Relaxed structures: I4/mmm SnF4(001) on F-43m AlAs(110)

4 cells of SnF4(001) on 3 of AlAs(110), with [110] along [001]; the film is strained by +4.6% and −1.4% in the plane and −0.1% along its normal. The learned potential PET-MAD placed the film on the substrate, for up to three pairs of terminations. DFT then relaxed up to 6 Å on each side of the interface, with the rest of the substrate held and the rest of the film rigid, and the same atoms of each slab alone.

The interface (27 Al, 27 As, 80 F and 20 Sn atoms), relaxed in r2SCAN+rVV10:
154
Lattice="0 5.6672 0 -12.0219 0 0 0 0 50.4" pbc="T T F"
As -10.022 4.08 6.776
As -6.015 4.08 6.776
As -2.008 4.08 6.776
Al -8.018 5.238 7.455
Al -4.011 5.238 7.455
Al -0.003 5.238 7.455
Al -10.018 2.849 8.898
Al -6.01 2.849 8.898
Al -2.003 2.849 8.898
As -8.015 1.425 9.011
As -4.008 1.425 9.011
As -0.001 1.425 9.011
As -10.017 4.222 10.974
As -6.01 4.222 10.974
As -2.003 4.222 10.974
Al -12.02 5.653 11.014
Al -8.013 5.653 11.014
Al -4.006 5.653 11.014
As -8.015 1.417 12.997
As -4.007 1.417 12.997
As 0 1.417 12.997
Al -10.018 2.834 12.997
Al -6.011 2.834 12.997
Al -2.004 2.834 12.997
Al -8.015 0 15
Al -4.007 0 15
Al 0 0 15
As -10.018 4.25 15
As -6.011 4.25 15
As -2.004 4.25 15
As -8.015 1.417 17.004
As -4.007 1.417 17.004
As 0 1.417 17.004
Al -10.018 2.834 17.004
Al -6.011 2.834 17.004
Al -2.004 2.834 17.004
Al -7.997 0.004 19.019
Al -3.997 0.011 19.013
Al -0.028 0.001 18.987
As -6.01 4.242 19.045
As -10.014 4.273 19.017
As -2.01 4.251 18.978
As -0.05 1.459 20.932
As -3.949 1.361 21.023
Al -10.053 2.793 20.985
Al -5.908 2.772 21.037
As -8 1.421 21.058
Al -2.067 2.957 21.064
As -10.194 4.521 22.805
Al -0.378 0.094 22.936
As -5.942 4.282 23.023
Al -7.985 5.623 23.025
As -2.097 4.16 23.154
Al -3.958 0.143 23.276
F -4.474 1.709 23.891
F -0.359 1.276 24.117
F -8.156 1.031 24.408
F -10.256 3.389 24.449
F -4.052 5.35 25.099
Sn -4.938 3.454 25.371
F -6.938 4.882 25.806
F -3.195 2.663 25.922
F -12.017 4.932 25.939
F -6.262 1.888 25.988
F -9.45 5.294 26.255
F -11.976 2.182 26.419
F -9.025 2.431 26.432
Sn -7.827 0.787 26.492
Sn -10.7 3.631 26.458
Sn -1.85 0.864 26.604
F -5.021 3.939 27.227
F -10.468 1.136 28.294
F -7.569 1.079 28.336
F -4.514 1.155 28.294
F -10.568 3.918 28.327
F -7.641 4.051 28.291
F -1.551 4.184 28.286
F -1.536 1.395 28.475
Sn -10.557 1.204 30.183
Sn -4.546 1.204 30.183
F -9.055 2.619 30.182
F -6.05 2.619 30.183
F -3.043 2.619 30.182
F -0.039 2.619 30.183
Sn -7.552 4.038 30.183
Sn -1.541 4.038 30.183
F -9.056 5.453 30.183
F -6.049 5.453 30.182
F -3.045 5.453 30.183
F -0.038 5.453 30.182
F -10.559 1.201 32.078
F -7.553 1.204 32.086
F -4.548 1.201 32.078
F -1.542 1.204 32.086
F -10.559 4.037 32.086
F -7.553 4.035 32.078
F -4.548 4.037 32.086
F -1.542 4.035 32.078
Sn -7.552 1.204 33.981
Sn -1.541 1.204 33.981
F -9.056 2.619 33.981
F -6.049 2.619 33.981
F -3.045 2.619 33.981
F -0.038 2.619 33.981
Sn -10.557 4.038 33.981
Sn -4.546 4.038 33.981
F -9.055 5.453 33.981
F -6.05 5.453 33.981
F -3.043 5.453 33.981
F -0.039 5.453 33.981
F -10.559 1.204 35.884
F -7.553 1.201 35.877
F -4.548 1.204 35.884
F -1.542 1.201 35.877
F -10.559 4.035 35.877
F -7.553 4.037 35.884
F -4.548 4.035 35.877
F -1.542 4.037 35.884
Sn -10.557 1.204 37.78
Sn -4.546 1.204 37.78
F -9.055 2.619 37.78
F -6.05 2.619 37.78
F -3.043 2.619 37.78
F -0.039 2.619 37.78
Sn -7.552 4.038 37.78
Sn -1.541 4.038 37.78
F -9.056 5.453 37.78
F -6.049 5.453 37.78
F -3.045 5.453 37.78
F -0.038 5.453 37.78
F -10.564 1.204 39.668
F -4.553 1.204 39.668
F -7.559 4.038 39.668
F -1.548 4.038 39.668
F -7.561 1.202 39.807
F -1.55 1.202 39.807
F -10.566 4.035 39.807
F -4.555 4.035 39.807
Sn -7.551 1.194 41.694
Sn -1.54 1.194 41.694
F -9.054 2.612 41.707
F -6.046 2.609 41.708
F -3.043 2.612 41.707
F -0.035 2.609 41.708
Sn -10.556 4.027 41.694
Sn -4.545 4.027 41.694
F -9.051 5.443 41.708
F -6.048 5.446 41.707
F -3.04 5.443 41.708
F -0.037 5.446 41.707
F -7.554 1.192 43.568
F -1.543 1.192 43.568
F -10.559 4.026 43.568
F -4.548 4.026 43.568

The strained slab of I4/mmm SnF4(001) alone (80 F and 20 Sn atoms), relaxed in r2SCAN+rVV10:
100
Lattice="0 5.6672 0 -12.0219 0 0 0 0 33.6" pbc="T T F"
F -7.511 1.274 7.257
F -1.5 1.274 7.259
F -10.514 4.104 7.252
F -4.505 4.106 7.263
Sn -7.512 1.273 9.126
Sn -1.501 1.273 9.127
F -12.02 2.692 9.111
F -9.015 2.691 9.108
F -6.008 2.692 9.112
F -3.005 2.691 9.11
Sn -10.518 4.107 9.122
Sn -4.505 4.106 9.133
F -12.021 5.524 9.122
F -9.016 5.525 9.111
F -6.007 5.524 9.116
F -3.005 5.526 9.108
F -7.513 1.27 11.012
F -1.497 1.268 11.013
F -10.523 4.107 11.008
F -4.509 4.103 11.019
F -10.519 1.27 11.069
F -4.508 1.272 11.07
F -7.515 4.107 11.07
F -1.498 4.108 11.07
Sn -10.518 1.279 12.956
Sn -4.507 1.279 12.956
F -9.015 2.694 12.956
F -6.011 2.694 12.956
F -3.004 2.694 12.956
F 0 2.694 12.956
Sn -7.512 4.113 12.956
Sn -1.501 4.113 12.956
F -12.021 5.528 12.956
F -9.017 5.528 12.956
F -6.01 5.528 12.956
F -3.006 5.528 12.956
F -10.519 1.276 14.852
F -7.514 1.279 14.859
F -4.508 1.276 14.852
F -1.503 1.279 14.859
F -10.52 4.112 14.859
F -7.514 4.11 14.852
F -4.509 4.112 14.859
F -1.503 4.11 14.852
Sn -7.512 1.279 16.755
Sn -1.501 1.279 16.755
F -12.021 2.694 16.755
F -9.017 2.694 16.755
F -6.01 2.694 16.755
F -3.006 2.694 16.755
Sn -10.518 4.113 16.755
Sn -4.507 4.113 16.755
F -9.015 5.528 16.755
F -6.011 5.528 16.755
F -3.004 5.528 16.755
F 0 5.528 16.755
F -10.52 1.279 18.658
F -7.514 1.276 18.65
F -4.509 1.279 18.658
F -1.503 1.276 18.65
F -10.519 4.11 18.65
F -7.514 4.112 18.658
F -4.508 4.11 18.65
F -1.503 4.112 18.658
Sn -10.518 1.279 20.554
Sn -4.507 1.279 20.554
F -9.015 2.694 20.553
F -6.011 2.694 20.553
F -3.004 2.694 20.553
F 0 2.694 20.553
Sn -7.512 4.113 20.554
Sn -1.501 4.113 20.554
F -12.021 5.528 20.553
F -9.017 5.528 20.553
F -6.01 5.528 20.553
F -3.006 5.528 20.553
F -10.525 1.279 22.441
F -4.514 1.279 22.441
F -7.519 4.113 22.441
F -1.508 4.113 22.441
F -7.522 1.277 22.581
F -1.511 1.277 22.581
F -10.527 4.11 22.581
F -4.516 4.11 22.581
Sn -7.512 1.269 24.467
Sn -1.501 1.269 24.467
F -12.017 2.684 24.481
F -9.015 2.687 24.481
F -6.006 2.684 24.481
F -3.004 2.687 24.481
Sn -10.517 4.103 24.467
Sn -4.506 4.103 24.467
F -12.02 5.521 24.481
F -9.012 5.518 24.481
F -6.009 5.521 24.481
F -3.001 5.518 24.481
F -7.515 1.267 26.341
F -1.504 1.267 26.341
F -10.52 4.101 26.341
F -4.509 4.101 26.341
